Relaxed surfaces of RuIrEr2 (P4/mmm)

Miller indices refer to the conventional cell with roughly a = 3.4 Å, c = 6.7 Å. A slab's termination, or an adsorbate's site, needn't be the most stable one. Unless it was free, the lattice is the bulk crystal's, which may come from another functional.

A (110) slab (14 Er, 7 Ir and 7 Ru atoms), relaxed in r2SCAN:
28
Lattice="4.7473 0 0 0 6.6974 0 0 0 29.5219" pbc="T T F"
Er 0 1.699 7.608
Er 0 4.998 7.608
Ru 2.374 0 7.761
Ir 2.374 3.349 7.785
Ru 0 0 9.963
Er 2.374 1.66 10.011
Ir 0 3.349 9.975
Er 2.374 5.037 10.011
Ru 2.374 0 12.388
Er 0 1.655 12.379
Ir 2.374 3.349 12.409
Er 0 5.042 12.379
Ru 0 0 14.761
Er 2.374 1.653 14.761
Ir 0 3.349 14.761
Er 2.374 5.044 14.761
Ru 2.374 0 17.134
Er 0 1.655 17.143
Ir 2.374 3.349 17.113
Er 0 5.042 17.143
Er 2.374 1.66 19.511
Ir 0 3.349 19.546
Er 2.374 5.037 19.511
Ru 0 0 19.559
Ir 2.374 3.349 21.737
Ru 2.374 0 21.761
Er 0 1.699 21.914
Er 0 4.998 21.914

A (102) slab (14 Er, 7 Ir and 7 Ru atoms), relaxed in r2SCAN:
28
Lattice="3.3568 0 0 0 9.4831 0 0 0 29.5304" pbc="T T F"
Er 1.678 0.097 7.634
Er 1.678 4.843 7.623
Ir 0 2.532 7.816
Ru 0 7.264 7.761
Ir 0 0.054 9.988
Er 1.678 2.443 10.035
Ru 0 4.827 9.994
Er 1.678 7.169 10.012
Er 1.678 0.029 12.402
Ru 0 2.399 12.4
Er 1.678 4.761 12.378
Ir 0 7.141 12.411
Er 1.678 2.341 14.748
Ir 0 4.719 14.765
Er 1.678 7.096 14.782
Ru 0 9.46 14.765
Ir 0 2.297 17.12
Ru 0 7.038 17.131
Er 1.678 9.408 17.128
Er 1.678 4.676 17.153
Er 1.678 2.268 19.518
Ru 0 4.611 19.536
Er 1.678 6.994 19.496
Ir 0 9.383 19.542
Ir 0 6.906 21.714
Ru 0 2.173 21.77
Er 1.678 4.594 21.907
Er 1.678 9.34 21.897

A (112) slab (28 Er, 14 Ir and 14 Ru atoms), relaxed in r2SCAN with the first 24 atoms held:
56
Lattice="9.4831 0 0 4.7301 8.2192 0 0 0 27.8778" pbc="T T F"
Er 4.711 2.725 11.513
Er 9.479 2.739 11.534
Er 7.102 6.849 11.534
Er 11.818 6.834 11.513
Ru 2.354 1.361 12.492
Ir 7.095 1.361 12.492
Ir 4.719 5.471 12.492
Ru 9.46 5.471 12.492
Er 11.818 4.092 13.45
Er 9.442 8.202 13.45
Er 7.102 4.107 13.471
Er 14.209 8.217 13.471
Ir 4.719 2.729 14.428
Ru 9.46 2.729 14.428
Ru 7.084 6.838 14.428
Ir 11.825 6.838 14.428
Er 2.335 1.35 15.386
Er 7.102 1.365 15.407
Er 4.726 5.475 15.407
Er 9.442 5.46 15.386
Ru 7.084 4.096 16.365
Ir 11.825 4.096 16.365
Ir 9.449 8.206 16.365
Ru 14.19 8.206 16.365
Er 0.034 0.012 7.719
Er 7.133 4.122 7.72
Er 11.823 4.093 7.707
Er 9.45 8.206 7.716
Ru 4.742 2.743 8.679
Ir 9.494 2.742 8.675
Ru 11.854 6.849 8.681
Ir 7.116 6.853 8.68
Er 2.381 1.376 9.603
Er 7.104 1.362 9.611
Er 4.725 5.47 9.612
Er 9.487 5.483 9.601
Ru 4.748 0.002 10.518
Ru 2.369 4.112 10.514
Ir 7.1 4.101 10.509
Ir 4.725 8.212 10.509
Er 4.744 2.736 17.297
Er 11.77 6.837 17.265
Er 7.059 6.896 17.307
Er 9.385 2.703 17.542
Ru 6.992 1.307 18.233
Ir 2.354 1.508 18.217
Ru 4.551 5.314 18.25
Ir 9.457 5.553 18.336
Ru 11.575 4.314 18.857
Er 4.788 0.107 19.372
Er 7.053 4.378 19.425
Er 13.987 7.854 19.358
Ru 3.92 3.219 19.869
Ir 7.042 7.542 19.984
Ir 8.324 2.045 20.174
Er 1.63 2.034 20.717

A (111) slab (28 Er, 14 Ir and 14 Ru atoms), relaxed in r2SCAN:
56
Lattice="7.4916 0 0 -3.0083 9.0054 0 0 0 30.941" pbc="T T F"
Ir 3.71 1.163 7.915
Er 2.228 7.993 8.247
Er 3.564 3.866 8.266
Ru 5.908 1.974 8.851
Ru 4.488 6.499 8.949
Er 0.891 0.346 9.146
Er -0.639 4.746 9.203
Ir 1.508 3.039 9.909
Ir 0.046 7.48 9.876
Er 3.788 1.255 10.543
Er 2.27 5.754 10.561
Ru 4.539 4.024 10.941
Ru 3.051 8.507 10.941
Er -0.737 2.244 11.508
Er -2.235 6.765 11.508
Ir 1.484 0.494 12.068
Ir -0.019 4.993 12.091
Er 2.255 3.246 12.704
Er 0.752 7.759 12.693
Ru 2.998 6.006 13.243
Ru 4.515 1.505 13.26
Er 5.224 4.248 13.767
Er 3.726 8.749 13.766
Ir -1.513 6.997 14.35
Ir -0.017 2.499 14.36
Er 2.248 0.746 14.919
Er 0.742 5.254 14.927
Ru 2.975 3.498 15.473
Ru 1.479 8.001 15.468
Er 5.214 1.746 16.022
Er 3.713 6.244 16.014
Ir 5.967 4.502 16.591
Ir 4.472 9 16.581
Er 0.728 2.75 17.175
Er -0.77 7.25 17.174
Ru 2.947 0.988 17.681
Ru 1.456 5.493 17.698
Er 3.702 3.739 18.248
Er 2.199 8.252 18.237
Ir 5.978 1.999 18.873
Ir 4.474 6.505 18.85
Er 0.708 0.249 19.433
Er -0.803 4.733 19.433
Ru 1.404 2.991 20
Ru -0.085 7.474 20
Er 3.674 1.238 20.398
Er 2.184 5.744 20.38
Ir 2.946 8.459 21.032
Ir 4.408 4.018 21.065
Er 5.094 6.752 21.738
Er 6.572 2.147 21.795
Ru -0.034 5 21.992
Ru 1.554 0.519 22.09
Er 2.226 3.505 22.694
Er 0.89 7.632 22.675
Ir 3.752 1.33 23.026

A (212) slab (16 Er, 8 Ir and 8 Ru atoms), relaxed in r2SCAN:
32
Lattice="7.4916 0 0 -1.5041 7.3539 0 0 0 24.884" pbc="T T F"
Er 3.661 3.127 7.669
Er -0.753 6.786 7.692
Ir 1.504 4.953 7.948
Ru 6.02 1.191 7.961
Ir 1.59 1.777 9.007
Er -0.676 3.6 8.955
Ru 4.57 5.496 8.977
Er 2.333 7.324 8.977
Ru 4.51 2.457 10.324
Ir -0.01 6.116 10.344
Er 6.744 0.607 10.442
Er 2.263 4.288 10.446
Er 2.271 1.205 11.731
Ir -0.022 3.081 11.731
Er 5.243 4.883 11.705
Ru 2.975 6.745 11.75
Ru 2.983 3.667 13.134
Er 5.192 1.854 13.153
Er 0.716 5.53 13.179
Ir 5.98 7.331 13.153
Er 0.718 2.451 14.442
Er 3.696 6.125 14.438
Ir 5.969 4.296 14.54
Ru 2.953 0.602 14.56
Ir 5.873 1.282 15.877
Er 3.625 3.089 15.907
Ru 1.388 4.916 15.907
Er -0.857 6.813 15.929
Ru 1.443 1.867 16.923
Ir 4.454 5.46 16.936
Er 6.712 3.627 17.192
Er 2.297 7.286 17.215

A (211) slab (28 Er, 14 Ir and 14 Ru atoms), relaxed in r2SCAN:
56
Lattice="7.5061 0 0 1.5012 13.7272 0 0 0 25.5341" pbc="T T F"
Er 2.502 2.087 7.955
Er 7.244 9.012 8.091
Ru 2.124 13.567 8.301
Er 4.319 12.1 8.468
Ir 4.702 3.632 8.687
Er 6.868 5.423 8.716
Ir 1.9 10.664 8.655
Ru 4.363 0.465 9.237
Ru 1.415 7.287 9.205
Er 6.749 2.1 9.373
Er 3.811 8.914 9.466
Ir 1.451 3.85 9.84
Ir 6 10.555 9.959
Er 3.691 5.675 10.116
Er 8.042 12.48 10.132
Ru 1.56 0.605 10.308
Ru 6.059 7.509 10.488
Er 3.772 2.466 11.014
Er 8.333 9.286 11.061
Ir 6.03 4.29 11.26
Ir 3.061 11.101 11.251
Er 0.742 6.048 11.66
Er 5.201 12.899 11.669
Ru 6.015 1.002 11.973
Ru 3.054 7.828 12.014
Er 0.736 2.782 12.421
Er 5.267 9.606 12.505
Ir 3.002 4.581 12.767
Ir 7.506 11.445 12.767
Er 2.24 13.283 13.029
Er 5.269 6.38 13.113
Ru 2.95 1.334 13.521
Ru 7.496 8.16 13.561
Er 5.263 3.114 13.874
Er 2.306 9.99 13.865
Ir 7.481 4.872 14.274
Ir 4.445 11.789 14.283
Er 2.232 6.696 14.52
Er 6.679 13.604 14.473
Ru 7.452 1.653 15.046
Ru 4.445 8.557 15.226
Er 2.314 3.487 15.418
Er 6.97 10.409 15.402
Ir 1.506 12.334 15.575
Ir 4.554 5.312 15.694
Er 2.194 0.248 16.069
Er 6.762 7.062 16.161
Ru 4.59 1.875 16.329
Ru 1.642 8.697 16.297
Er 6.643 3.739 16.818
Ir 1.303 5.53 16.847
Ir 5.606 12.225 16.879
Er 3.188 10.79 17.066
Ru 5.382 9.323 17.233
Er 6.267 0.15 17.444
Er 3.502 7.075 17.579

A (103) slab (28 Er, 14 Ir and 14 Ru atoms), relaxed in r2SCAN:
56
Lattice="6.7137 0 0 0 12.0943 0 0 0 28.2924" pbc="T T F"
Ir 0 2.367 7.897
Er 1.644 4.455 8.182
Er 5.07 4.455 8.182
Ru 0 6.639 8.817
Ru 3.357 6.637 8.809
Er 1.677 8.887 9.022
Er 5.037 8.887 9.022
Ir 0 11.088 9.668
Ir 3.357 11.104 9.683
Er 1.678 1.372 9.791
Er 5.036 1.372 9.791
Ru 3.357 3.778 10.331
Ru 0 3.801 10.406
Er 1.686 6.087 10.992
Er 5.028 6.087 10.992
Ir 0 8.394 11.385
Ir 3.357 8.395 11.392
Er 1.679 10.706 11.857
Er 5.035 10.706 11.857
Ru 0 0.958 12.194
Ru 3.357 0.954 12.216
Er 1.683 3.222 12.665
Er 5.031 3.222 12.665
Ir 0 5.542 13.278
Ir 3.357 5.542 13.306
Er 1.679 7.887 13.758
Er 5.035 7.887 13.758
Ru 0 10.209 14.14
Ru 3.357 10.217 14.153
Er 1.678 0.444 14.535
Er 5.036 0.444 14.535
Ir 0 2.789 14.986
Ir 3.357 2.79 15.015
Er 1.674 5.109 15.627
Er 5.04 5.109 15.627
Ru 0 7.377 16.077
Ru 3.357 7.374 16.099
Er 1.678 9.719 16.436
Er 5.036 9.719 16.436
Ir 0 12.031 16.9
Ir 3.357 12.032 16.907
Er 1.671 2.245 17.3
Er 5.043 2.245 17.3
Ru 3.357 4.531 17.887
Ru 0 4.553 17.961
Er 1.679 6.959 18.501
Er 5.034 6.959 18.501
Ir 0 9.322 18.61
Ir 3.357 9.337 18.624
Er 1.68 11.538 19.27
Er 5.034 11.538 19.27
Ru 0 1.694 19.483
Ru 3.357 1.692 19.475
Er 1.713 3.877 20.11
Er 5.001 3.877 20.11
Ir 3.357 5.965 20.396

A (114) slab (16 Er, 8 Ir and 8 Ru atoms), relaxed in r2SCAN:
32
Lattice="4.7473 0 0 0 11.6191 0 0 0 24.8873" pbc="T T F"
Er 0 4.952 7.713
Er 0 10.769 7.72
Ir 0 2.123 7.962
Ru 0 7.857 7.983
Er 2.374 2.863 8.96
Ru 2.374 5.818 9.012
Er 2.374 8.649 8.974
Ir 2.374 11.539 9.055
Ru 0 3.909 10.365
Er 0 6.786 10.435
Ir 0 9.7 10.363
Er 0 0.997 10.457
Er 2.374 4.8 11.697
Ru 2.374 1.949 11.759
Ir 2.374 7.753 11.764
Er 2.374 10.625 11.752
Er 0 2.897 13.135
Ir 0 5.768 13.124
Ru 0 11.573 13.128
Er 0 8.721 13.19
Er 2.374 0.905 14.43
Ir 2.374 3.821 14.524
Er 2.374 6.735 14.452
Ru 2.374 9.612 14.523
Ir 0 1.982 15.832
Er 0 4.872 15.913
Ru 0 7.704 15.875
Er 0 10.658 15.927
Ru 2.374 5.664 16.905
Ir 2.374 11.398 16.926
Er 2.374 2.752 17.167
Er 2.374 8.569 17.174

A (210) slab (28 Er, 14 Ir and 14 Ru atoms), relaxed in r2SCAN:
56
Lattice="7.5061 0 0 0 13.3949 0 0 0 25.7886" pbc="T T F"
Er 1.14 4.866 7.807
Er 1.14 8.529 7.807
Ru 2.999 6.697 8.574
Ir 3.29 3.359 8.687
Ir 3.29 10.036 8.687
Er 5.592 1.787 8.895
Er 5.592 11.608 8.895
Ru 3.497 0 8.955
Er 5.315 5.074 9.156
Er 5.315 8.321 9.156
Ru 0.125 6.697 9.801
Ir 0.005 3.531 9.902
Ir 0.005 9.864 9.902
Ru 7.389 0 9.985
Er 2.109 1.741 10.521
Er 2.109 11.653 10.521
Er 2.325 5.06 10.771
Er 2.325 8.335 10.771
Ru 4.493 0 11.118
Ir 4.554 3.344 11.363
Ru 4.586 6.697 11.428
Ir 4.554 10.051 11.363
Er 6.712 1.681 12.096
Er 6.712 11.713 12.096
Er 6.789 5.054 12.223
Er 6.789 8.34 12.223
Ru 1.484 0 12.795
Ir 1.501 3.349 12.894
Ir 1.501 10.046 12.894
Ru 1.518 6.697 12.993
Er 3.72 1.643 13.566
Er 3.72 11.752 13.566
Er 3.797 5.016 13.693
Er 3.797 8.379 13.693
Ru 5.922 0 14.36
Ir 5.955 3.353 14.426
Ir 5.955 10.042 14.426
Ru 6.015 6.697 14.67
Er 0.677 1.638 15.018
Er 0.677 11.757 15.018
Er 0.893 4.956 15.268
Er 0.893 8.439 15.268
Ru 3.12 6.697 15.804
Ir 2.998 3.166 15.886
Ir 2.998 10.229 15.886
Ru 2.878 0 15.987
Er 5.193 1.624 16.632
Er 5.193 11.771 16.632
Ru 7.012 6.697 16.834
Er 4.917 4.91 16.893
Er 4.917 8.485 16.893
Ir 7.218 3.338 17.101
Ir 7.218 10.057 17.101
Ru 0.004 0 17.215
Er 1.863 1.831 17.982
Er 1.863 11.564 17.982
